Relaxed structures from a DFT study of the solute Sn on the (111) surface of Cu (Fm-3m); unreconstructed, with the B step (close-packed, with a triangular microfacet), on the vicinal (332) surface with terraces 11.7 Å wide, one Sn per 7.6 Å of step

They can include metastable forms, forms that only their symmetry keeps from distorting, and reference structures, such as a clean host or a free molecule. Many lattices were held, and may come from another functional.

A slab (80 Cu and 1 Sn atoms), relaxed in PBEsol with the first 39 atoms held:
81
Lattice="7.5721 0 0 0 11.8387 0 0 0 23.9" pbc="T T F"
Cu 1.262 7.534 5.503
Cu 3.786 7.534 5.503
Cu 6.31 7.534 5.503
Cu 0 9.686 5.884
Cu 2.524 9.686 5.884
Cu 5.048 9.686 5.884
Cu 1.262 0 6.264
Cu 3.786 0 6.264
Cu 6.31 0 6.264
Cu 0 2.152 6.645
Cu 2.524 2.152 6.645
Cu 5.048 2.152 6.645
Cu 1.262 4.305 7.025
Cu 3.786 4.305 7.025
Cu 6.31 4.305 7.025
Cu 0 6.457 7.406
Cu 2.524 6.457 7.406
Cu 5.048 6.457 7.406
Cu 1.262 8.61 7.786
Cu 3.786 8.61 7.786
Cu 6.31 8.61 7.786
Cu 0 10.762 8.167
Cu 2.524 10.762 8.167
Cu 5.048 10.762 8.167
Cu 1.262 1.076 8.547
Cu 3.786 1.076 8.547
Cu 6.31 1.076 8.547
Cu 0 3.229 8.928
Cu 2.524 3.229 8.928
Cu 5.048 3.229 8.928
Cu 1.262 5.381 9.308
Cu 3.786 5.381 9.308
Cu 6.31 5.381 9.308
Cu 0 7.534 9.689
Cu 2.524 7.534 9.689
Cu 5.048 7.534 9.689
Cu 1.262 9.686 10.069
Cu 3.786 9.686 10.069
Cu 6.31 9.686 10.069
Cu 0 0.001 10.432
Cu 2.521 11.835 10.437
Cu 5.051 11.835 10.437
Cu 1.263 2.151 10.805
Cu 3.786 2.151 10.807
Cu 6.309 2.151 10.805
Cu 0 4.306 11.181
Cu 2.524 4.308 11.182
Cu 5.048 4.308 11.182
Cu 1.261 6.453 11.583
Cu 3.786 6.45 11.579
Cu 6.311 6.453 11.583
Cu 0 8.604 11.972
Cu 2.521 8.599 11.962
Cu 5.051 8.599 11.962
Cu 1.251 10.752 12.331
Cu 3.786 10.757 12.326
Cu 6.321 10.752 12.331
Cu 0 1.073 12.692
Cu 2.522 1.076 12.691
Cu 5.05 1.076 12.691
Cu 1.264 3.239 13.048
Cu 3.786 3.243 13.048
Cu 6.308 3.239 13.048
Cu 0 5.417 13.484
Cu 2.528 5.42 13.485
Cu 5.044 5.42 13.485
Cu 1.284 7.511 13.873
Cu 3.786 7.543 13.858
Cu 6.288 7.511 13.873
Cu 2.559 9.701 14.227
Cu 5.013 9.701 14.227
Cu 1.284 0.05 14.6
Cu 3.786 0.024 14.573
Cu 6.288 0.05 14.6
Sn 0 9.609 14.771
Cu 0 2.158 14.943
Cu 2.528 2.157 14.942
Cu 5.044 2.157 14.942
Cu 1.265 4.262 15.246
Cu 3.786 4.264 15.249
Cu 6.307 4.262 15.246

A slab (80 Cu and 1 Sn atoms), relaxed in PBEsol with the first 39 atoms held:
81
Lattice="7.5721 0 0 0 11.8387 0 0 0 23.9" pbc="T T F"
Cu 1.262 7.534 5.503
Cu 3.786 7.534 5.503
Cu 6.31 7.534 5.503
Cu 0 9.686 5.884
Cu 2.524 9.686 5.884
Cu 5.048 9.686 5.884
Cu 1.262 0 6.264
Cu 3.786 0 6.264
Cu 6.31 0 6.264
Cu 0 2.152 6.645
Cu 2.524 2.152 6.645
Cu 5.048 2.152 6.645
Cu 1.262 4.305 7.025
Cu 3.786 4.305 7.025
Cu 6.31 4.305 7.025
Cu 0 6.457 7.406
Cu 2.524 6.457 7.406
Cu 5.048 6.457 7.406
Cu 1.262 8.61 7.786
Cu 3.786 8.61 7.786
Cu 6.31 8.61 7.786
Cu 0 10.762 8.167
Cu 2.524 10.762 8.167
Cu 5.048 10.762 8.167
Cu 1.262 1.076 8.547
Cu 3.786 1.076 8.547
Cu 6.31 1.076 8.547
Cu 0 3.229 8.928
Cu 2.524 3.229 8.928
Cu 5.048 3.229 8.928
Cu 1.262 5.381 9.308
Cu 3.786 5.381 9.308
Cu 6.31 5.381 9.308
Cu 0 7.534 9.689
Cu 2.524 7.534 9.689
Cu 5.048 7.534 9.689
Cu 1.262 9.686 10.069
Cu 3.786 9.686 10.069
Cu 6.31 9.686 10.069
Cu 2.523 0 10.434
Cu 5.049 0 10.434
Cu 0 11.837 10.435
Cu 1.262 2.156 10.812
Cu 3.786 2.158 10.816
Cu 6.31 2.156 10.812
Cu 0 4.317 11.215
Cu 2.527 4.319 11.206
Cu 5.045 4.319 11.206
Cu 1.279 6.472 11.574
Cu 3.786 6.462 11.6
Cu 6.293 6.472 11.574
Cu 0 8.619 11.946
Cu 2.532 8.622 11.944
Cu 5.04 8.622 11.944
Cu 1.265 10.757 12.325
Cu 3.786 10.765 12.315
Cu 6.307 10.757 12.325
Cu 0 1.062 12.697
Cu 2.527 1.064 12.696
Cu 5.045 1.064 12.696
Cu 1.279 3.202 13.076
Cu 3.786 3.235 13.076
Cu 6.293 3.202 13.076
Cu 2.572 5.447 13.56
Cu 5 5.447 13.56
Sn 0 5.538 13.782
Cu 3.786 7.616 13.86
Cu 1.314 7.711 13.871
Cu 6.258 7.711 13.871
Cu 0 9.758 14.23
Cu 2.54 9.753 14.232
Cu 5.032 9.753 14.232
Cu 1.267 11.832 14.592
Cu 3.786 11.825 14.591
Cu 6.305 11.832 14.592
Cu 0 2.063 14.972
Cu 2.543 2.058 14.968
Cu 5.029 2.058 14.968
Cu 3.786 4.161 15.3
Cu 1.324 4.07 15.397
Cu 6.248 4.07 15.397

A slab (80 Cu and 1 Sn atoms), relaxed in PBEsol with the first 39 atoms held:
81
Lattice="7.5721 0 0 0 11.8387 0 0 0 23.9" pbc="T T F"
Cu 1.262 7.534 5.503
Cu 3.786 7.534 5.503
Cu 6.31 7.534 5.503
Cu 0 9.686 5.884
Cu 2.524 9.686 5.884
Cu 5.048 9.686 5.884
Cu 1.262 0 6.264
Cu 3.786 0 6.264
Cu 6.31 0 6.264
Cu 0 2.152 6.645
Cu 2.524 2.152 6.645
Cu 5.048 2.152 6.645
Cu 1.262 4.305 7.025
Cu 3.786 4.305 7.025
Cu 6.31 4.305 7.025
Cu 0 6.457 7.406
Cu 2.524 6.457 7.406
Cu 5.048 6.457 7.406
Cu 1.262 8.61 7.786
Cu 3.786 8.61 7.786
Cu 6.31 8.61 7.786
Cu 0 10.762 8.167
Cu 2.524 10.762 8.167
Cu 5.048 10.762 8.167
Cu 1.262 1.076 8.547
Cu 3.786 1.076 8.547
Cu 6.31 1.076 8.547
Cu 0 3.229 8.928
Cu 2.524 3.229 8.928
Cu 5.048 3.229 8.928
Cu 1.262 5.381 9.308
Cu 3.786 5.381 9.308
Cu 6.31 5.381 9.308
Cu 0 7.534 9.689
Cu 2.524 7.534 9.689
Cu 5.048 7.534 9.689
Cu 1.262 9.686 10.069
Cu 3.786 9.686 10.069
Cu 6.31 9.686 10.069
Cu 0 0.001 10.438
Cu 2.524 0.001 10.438
Cu 5.048 11.836 10.439
Cu 1.262 2.156 10.81
Cu 3.785 2.157 10.812
Cu 6.311 2.157 10.812
Cu -0.001 4.316 11.189
Cu 2.525 4.316 11.189
Cu 5.048 4.317 11.185
Cu 1.262 6.453 11.577
Cu 3.785 6.453 11.581
Cu 6.311 6.453 11.581
Cu 0.001 8.593 11.96
Cu 2.523 8.593 11.96
Cu 5.048 8.592 11.958
Cu 3.787 10.749 12.325
Cu 6.309 10.749 12.325
Cu 1.262 10.752 12.326
Cu 0 1.078 12.701
Cu 2.524 1.078 12.701
Cu 5.048 1.072 12.696
Cu 3.785 3.247 13.055
Cu 6.311 3.247 13.055
Cu 1.262 3.258 13.063
Cu 2.526 5.444 13.502
Cu 5.048 5.443 13.497
Cu 7.57 5.444 13.502
Cu 1.262 7.565 13.872
Cu 3.787 7.564 13.869
Cu 6.309 7.564 13.869
Cu 0 9.696 14.222
Cu 2.524 9.696 14.222
Cu 5.048 9.692 14.223
Cu 1.262 11.826 14.581
Cu 3.788 11.822 14.579
Cu 6.309 11.822 14.579
Cu 2.532 2.107 14.948
Cu 5.048 2.109 14.937
Cu 7.564 2.107 14.948
Cu 3.822 4.236 15.26
Cu 6.274 4.236 15.26
Sn 1.262 4.387 15.664

A slab (81 Cu and 1 Sn atoms), relaxed in PBEsol with the first 39 atoms held:
82
Lattice="7.5721 0 0 0 11.8387 0 0 0 23.9" pbc="T T F"
Cu 1.262 7.534 5.503
Cu 3.786 7.534 5.503
Cu 6.31 7.534 5.503
Cu 0 9.686 5.884
Cu 2.524 9.686 5.884
Cu 5.048 9.686 5.884
Cu 1.262 0 6.264
Cu 3.786 0 6.264
Cu 6.31 0 6.264
Cu 0 2.152 6.645
Cu 2.524 2.152 6.645
Cu 5.048 2.152 6.645
Cu 1.262 4.305 7.025
Cu 3.786 4.305 7.025
Cu 6.31 4.305 7.025
Cu 0 6.457 7.406
Cu 2.524 6.457 7.406
Cu 5.048 6.457 7.406
Cu 1.262 8.61 7.786
Cu 3.786 8.61 7.786
Cu 6.31 8.61 7.786
Cu 0 10.762 8.167
Cu 2.524 10.762 8.167
Cu 5.048 10.762 8.167
Cu 1.262 1.076 8.547
Cu 3.786 1.076 8.547
Cu 6.31 1.076 8.547
Cu 0 3.229 8.928
Cu 2.524 3.229 8.928
Cu 5.048 3.229 8.928
Cu 1.262 5.381 9.308
Cu 3.786 5.381 9.308
Cu 6.31 5.381 9.308
Cu 0 7.534 9.689
Cu 2.524 7.534 9.689
Cu 5.048 7.534 9.689
Cu 1.262 9.686 10.069
Cu 3.786 9.686 10.069
Cu 6.31 9.686 10.069
Cu 0.002 11.837 10.441
Cu 2.524 11.836 10.44
Cu 5.046 11.837 10.441
Cu 1.261 2.154 10.809
Cu 3.787 2.154 10.809
Cu 6.31 2.157 10.812
Cu 0.001 4.318 11.197
Cu 2.524 4.304 11.175
Cu 5.047 4.318 11.197
Cu 1.256 6.462 11.574
Cu 3.792 6.462 11.574
Cu 6.31 6.454 11.599
Cu 2.524 8.597 11.95
Cu 5.052 8.6 11.962
Cu 7.568 8.6 11.962
Cu 1.265 10.742 12.336
Cu 3.783 10.742 12.336
Cu 6.31 10.754 12.329
Cu 2.524 1.066 12.696
Cu 5.05 1.07 12.695
Cu 7.57 1.07 12.695
Cu 1.26 3.237 13.065
Cu 3.788 3.237 13.065
Cu 6.31 3.253 13.065
Cu 2.524 5.403 13.419
Cu 0.004 5.444 13.526
Cu 5.044 5.444 13.526
Cu 1.241 7.591 13.879
Cu 3.807 7.591 13.879
Cu 6.31 7.576 13.885
Cu 5.055 9.716 14.232
Cu 7.565 9.716 14.232
Cu 2.524 9.7 14.254
Cu 1.261 0 14.586
Cu 3.787 0 14.586
Cu 6.31 0.001 14.59
Cu 0.001 2.128 14.941
Cu 2.524 2.122 14.943
Cu 5.047 2.128 14.941
Cu 1.258 4.235 15.302
Cu 3.79 4.235 15.302
Cu 6.31 4.238 15.269
Sn 2.524 6.492 15.89

A slab (81 Cu and 1 Sn atoms), relaxed in PBEsol with the first 39 atoms held:
82
Lattice="7.5721 0 0 0 11.8387 0 0 0 23.9" pbc="T T F"
Cu 1.262 7.534 5.503
Cu 3.786 7.534 5.503
Cu 6.31 7.534 5.503
Cu 0 9.686 5.884
Cu 2.524 9.686 5.884
Cu 5.048 9.686 5.884
Cu 1.262 0 6.264
Cu 3.786 0 6.264
Cu 6.31 0 6.264
Cu 0 2.152 6.645
Cu 2.524 2.152 6.645
Cu 5.048 2.152 6.645
Cu 1.262 4.305 7.025
Cu 3.786 4.305 7.025
Cu 6.31 4.305 7.025
Cu 0 6.457 7.406
Cu 2.524 6.457 7.406
Cu 5.048 6.457 7.406
Cu 1.262 8.61 7.786
Cu 3.786 8.61 7.786
Cu 6.31 8.61 7.786
Cu 0 10.762 8.167
Cu 2.524 10.762 8.167
Cu 5.048 10.762 8.167
Cu 1.262 1.076 8.547
Cu 3.786 1.076 8.547
Cu 6.31 1.076 8.547
Cu 0 3.229 8.928
Cu 2.524 3.229 8.928
Cu 5.048 3.229 8.928
Cu 1.262 5.381 9.308
Cu 3.786 5.381 9.308
Cu 6.31 5.381 9.308
Cu 0 7.534 9.689
Cu 2.524 7.534 9.689
Cu 5.048 7.534 9.689
Cu 1.262 9.686 10.069
Cu 3.786 9.686 10.069
Cu 6.31 9.686 10.069
Cu 2.526 0.006 10.433
Cu 5.048 0.011 10.427
Cu 7.57 0.006 10.433
Cu 1.262 2.159 10.81
Cu 3.789 2.159 10.812
Cu 6.307 2.159 10.812
Cu 0.001 4.319 11.189
Cu 2.523 4.319 11.189
Cu 5.048 4.316 11.19
Cu 1.262 6.462 11.603
Cu 3.787 6.456 11.589
Cu 6.309 6.456 11.589
Cu 0 8.594 11.957
Cu 2.524 8.594 11.957
Cu 5.048 8.602 11.967
Cu 1.262 10.76 12.307
Cu 3.795 10.767 12.312
Cu 6.302 10.767 12.312
Cu 0 1.075 12.699
Cu 2.524 1.075 12.699
Cu 5.048 1.07 12.714
Cu 1.262 3.245 13.054
Cu 3.785 3.249 13.054
Cu 6.311 3.249 13.054
Cu 5.048 5.44 13.507
Cu 0.003 5.451 13.512
Cu 2.521 5.451 13.512
Cu 1.262 7.585 13.949
Cu 3.791 7.557 13.882
Cu 6.305 7.557 13.882
Cu 2.58 9.701 14.182
Cu 5.048 9.704 14.228
Cu 7.516 9.701 14.182
Cu 1.262 0.017 14.615
Cu 3.784 11.834 14.621
Cu 6.312 11.834 14.621
Cu -0.001 2.136 14.947
Cu 2.525 2.136 14.947
Cu 5.048 2.13 14.947
Cu 1.262 4.249 15.252
Cu 3.787 4.246 15.252
Cu 6.309 4.246 15.252
Sn 1.262 9.864 16.35

A slab (81 Cu and 1 Sn atoms), relaxed in PBEsol with the first 39 atoms held:
82
Lattice="7.5721 0 0 0 11.8387 0 0 0 23.9" pbc="T T F"
Cu 1.262 7.534 5.503
Cu 3.786 7.534 5.503
Cu 6.31 7.534 5.503
Cu 0 9.686 5.884
Cu 2.524 9.686 5.884
Cu 5.048 9.686 5.884
Cu 1.262 0 6.264
Cu 3.786 0 6.264
Cu 6.31 0 6.264
Cu 0 2.152 6.645
Cu 2.524 2.152 6.645
Cu 5.048 2.152 6.645
Cu 1.262 4.305 7.025
Cu 3.786 4.305 7.025
Cu 6.31 4.305 7.025
Cu 0 6.457 7.406
Cu 2.524 6.457 7.406
Cu 5.048 6.457 7.406
Cu 1.262 8.61 7.786
Cu 3.786 8.61 7.786
Cu 6.31 8.61 7.786
Cu 0 10.762 8.167
Cu 2.524 10.762 8.167
Cu 5.048 10.762 8.167
Cu 1.262 1.076 8.547
Cu 3.786 1.076 8.547
Cu 6.31 1.076 8.547
Cu 0 3.229 8.928
Cu 2.524 3.229 8.928
Cu 5.048 3.229 8.928
Cu 1.262 5.381 9.308
Cu 3.786 5.381 9.308
Cu 6.31 5.381 9.308
Cu 0 7.534 9.689
Cu 2.524 7.534 9.689
Cu 5.048 7.534 9.689
Cu 1.262 9.686 10.069
Cu 3.786 9.686 10.069
Cu 6.31 9.686 10.069
Cu 0 0.003 10.425
Cu 2.526 0 10.437
Cu 5.046 0 10.437
Cu 1.265 2.157 10.808
Cu 3.786 2.165 10.798
Cu 6.307 2.157 10.808
Cu 0 4.315 11.19
Cu 2.524 4.317 11.191
Cu 5.048 4.317 11.191
Cu 1.263 6.451 11.588
Cu 3.786 6.457 11.584
Cu 6.309 6.451 11.588
Cu 0 8.588 11.948
Cu 2.522 8.601 11.974
Cu 5.05 8.601 11.974
Cu 3.786 10.748 12.347
Cu 1.261 10.757 12.316
Cu 6.311 10.757 12.316
Cu 0 1.073 12.686
Cu 2.534 1.082 12.682
Cu 5.038 1.082 12.682
Cu 1.259 3.236 13.06
Cu 3.786 3.249 13.056
Cu 6.313 3.236 13.06
Cu 0 5.431 13.508
Cu 2.525 5.44 13.508
Cu 5.047 5.44 13.508
Cu 1.264 7.548 13.882
Cu 6.308 7.548 13.882
Cu 3.786 7.569 13.878
Cu 0 9.658 14.192
Cu 2.514 9.698 14.265
Cu 5.059 9.698 14.265
Cu 1.307 0.023 14.57
Cu 3.786 0.002 14.6
Cu 6.266 0.023 14.57
Cu 2.532 2.138 14.95
Cu 5.04 2.138 14.95
Cu 0 2.105 14.988
Cu 1.261 4.238 15.251
Cu 6.311 4.238 15.251
Cu 3.786 4.251 15.254
Sn 0 10.774 16.5
